Relaxed structures: P212121 GeF2(101) on P63mc GaN(10-10)

1 cell of GeF2(101) on 3 of GaN(10-10), with [010] along [0001]; the film is strained by +5.0% and +1.8% in the plane and −2.8% along its normal. The learned potential PET-MAD placed the film on the substrate, for up to three pairs of terminations. DFT then relaxed up to 6 Å on each side of the interface, with the rest of the substrate held and the rest of the film rigid, and the same atoms of each slab alone.

The interface (40 F, 42 Ga, 20 Ge and 42 N atoms), relaxed in r2SCAN+rVV10:
144
Lattice="0 5.1828 0 -9.5471 0 0 0 0 50.4" pbc="T T F"
N -6.364 3.224 6.634
N -3.182 3.224 6.634
N 0.001 3.224 6.634
Ga -6.366 5.015 6.898
Ga -3.183 5.015 6.898
Ga -0.001 5.015 6.898
Ga -7.954 2.605 7.438
Ga -4.772 2.605 7.438
Ga -1.59 2.605 7.438
N -7.957 0.658 7.512
N -4.774 0.658 7.512
N -1.592 0.658 7.512
N -7.955 3.223 9.359
N -4.773 3.223 9.359
N -1.59 3.223 9.359
Ga -7.957 5.163 9.413
Ga -4.774 5.163 9.413
Ga -1.592 5.163 9.413
N -6.367 0.646 10.276
N -3.184 0.646 10.276
N -0.002 0.646 10.276
Ga -9.546 2.606 10.266
Ga -6.364 2.606 10.266
Ga -3.181 2.606 10.266
Ga -6.365 0 12.115
Ga -3.182 0 12.115
Ga 0 0 12.115
N -6.365 3.23 12.115
N -3.182 3.23 12.115
N 0 3.23 12.115
N -7.956 0.639 13.034
N -4.774 0.639 13.034
N -1.591 0.639 13.034
Ga -7.956 2.591 13.034
Ga -4.774 2.591 13.034
Ga -1.591 2.591 13.034
Ga -7.956 0 14.871
Ga -4.774 0 14.871
Ga -1.591 0 14.871
N -7.956 3.23 14.871
N -4.774 3.23 14.871
N -1.591 3.23 14.871
N -6.365 0.639 15.79
N -3.182 0.639 15.79
N 0 0.639 15.79
Ga -6.365 2.591 15.79
Ga -3.182 2.591 15.79
Ga 0 2.591 15.79
Ga -6.365 0 17.627
Ga -3.182 0 17.627
Ga 0 0 17.627
N -6.365 3.23 17.627
N -3.182 3.23 17.627
N 0 3.23 17.627
N -7.956 0.639 18.546
N -4.774 0.639 18.546
N -1.591 0.639 18.546
Ga -7.956 2.591 18.546
Ga -4.774 2.591 18.546
Ga -1.591 2.591 18.546
Ga -7.947 0.007 20.384
Ga -4.774 0.005 20.391
Ga -1.606 0.002 20.383
N -7.942 3.236 20.369
N -4.771 3.235 20.381
N -1.613 3.232 20.385
Ga -9.54 2.587 21.24
N -6.352 0.639 21.299
N -3.185 0.64 21.337
N -0.016 0.643 21.262
Ga -6.356 2.587 21.297
Ga -3.204 2.592 21.308
Ga -9.493 0.011 23.112
N -6.36 3.237 23.131
N -9.532 3.251 23.063
Ga -6.404 0.02 23.177
Ga -3.21 0.018 23.195
N -3.216 3.238 23.18
Ga -7.961 2.502 23.908
Ga -1.567 2.586 23.872
N -7.98 0.645 23.994
N -4.782 0.631 24.142
N -1.569 0.673 24.068
Ga -4.827 2.578 24.139
F -1.213 3.443 25.516
F -7.881 2.922 25.789
Ge -4.952 4.549 25.812
Ge -1.267 0.234 25.935
F -3.146 4.984 26.166
F -6.125 0.749 26.328
Ge -7.923 1.435 27.113
F -2.69 2.105 27.188
F -4.944 4.246 27.602
F -6.888 2.454 28.129
F -0.281 2.794 28.107
Ge -2.039 3.16 28.497
Ge -5.016 0.962 29.461
F -2.01 1.456 29.654
F -6.657 0.393 30.007
Ge -8.202 3.66 30.439
F -0.141 4.886 30.558
F -4.218 4.996 30.796
F -5.089 2.47 30.977
F 0 2.228 31.198
Ge -1.479 1.051 31.419
F -2.683 3.079 31.851
F -7.748 3.978 32.19
Ge -4.411 3.567 32.327
Ge -7.366 0.968 33.235
F -4.272 1.42 33.472
F -9.053 0.652 33.849
Ge -0.898 3.637 34.195
F -2.362 4.835 34.292
F -6.556 5.028 34.578
F -7.335 2.47 34.727
F -2.246 2.228 34.949
Ge -3.725 1.051 35.17
F -4.929 3.079 35.602
F -0.447 3.978 35.941
Ge -6.657 3.567 36.078
Ge -0.065 0.968 36.986
F -6.518 1.42 37.222
F -1.752 0.652 37.6
Ge -3.144 3.637 37.945
F -4.608 4.835 38.042
F -8.802 5.028 38.329
F -0.033 2.47 38.478
F -4.475 2.256 38.705
Ge -5.948 1.05 38.922
F -7.209 3.169 39.394
F -2.667 4.008 39.67
Ge -8.924 3.617 39.821
Ge -2.37 1.022 40.869
F -4.091 0.691 41.244
F -8.705 1.368 41.184
Ge -5.366 3.614 41.896
F -6.792 4.954 41.998
F -1.804 4.962 42.282
F -2.46 2.363 42.466
F -6.771 2.371 42.706
Ge -8.093 1.013 42.85
F -0.075 3.195 43.242
F -4.781 4.025 43.514
Ge -1.768 3.622 43.704

The strained slab of P212121 GeF2(101) alone (40 F and 20 Ge atoms), relaxed in r2SCAN+rVV10:
60
Lattice="0 5.1828 0 -9.5471 0 0 0 0 32" pbc="T T F"
Ge -2.668 0.973 7.004
F -9.245 1.416 7.23
F -4.341 0.47 7.456
Ge -5.923 3.58 7.875
F -7.218 4.954 7.961
F -1.94 4.958 8.274
F -2.752 2.36 8.391
Ge -8.644 0.999 8.838
F -7.237 2.357 8.754
F -0.431 3.139 9.465
F -5.336 3.975 9.552
Ge -2.146 3.561 9.818
Ge -5.098 0.958 10.806
F -2.028 1.403 11.031
F -6.766 0.533 11.384
Ge -8.233 3.62 11.776
F -0.136 4.833 11.885
F -4.308 5.026 12.127
F -5.123 2.474 12.306
F -0.034 2.232 12.528
Ge -1.513 1.055 12.749
F -2.717 3.084 13.18
F -7.782 3.982 13.52
Ge -4.445 3.571 13.656
Ge -7.4 0.972 14.565
F -4.306 1.424 14.801
F -9.087 0.657 15.179
Ge -0.932 3.641 15.524
F -2.396 4.839 15.621
F -6.59 5.032 15.908
F -7.369 2.474 16.057
F -2.28 2.232 16.279
Ge -3.759 1.055 16.499
F -4.963 3.084 16.931
F -0.481 3.982 17.27
Ge -6.691 3.571 17.407
Ge -0.098 0.972 18.315
F -6.552 1.424 18.552
F -1.786 0.657 18.929
Ge -3.178 3.641 19.275
F -4.642 4.839 19.372
F -8.836 5.032 19.658
F -0.067 2.474 19.808
F -4.508 2.26 20.034
Ge -5.982 1.054 20.251
F -7.243 3.174 20.723
F -2.701 4.012 20.999
Ge -8.958 3.621 21.151
Ge -2.404 1.026 22.199
F -8.739 1.373 22.514
F -4.125 0.695 22.573
Ge -5.4 3.618 23.225
F -6.826 4.959 23.328
F -1.838 4.966 23.612
F -2.494 2.367 23.796
F -6.805 2.375 24.036
Ge -8.127 1.017 24.18
F -0.109 3.2 24.572
F -4.815 4.03 24.843
Ge -1.802 3.626 25.033
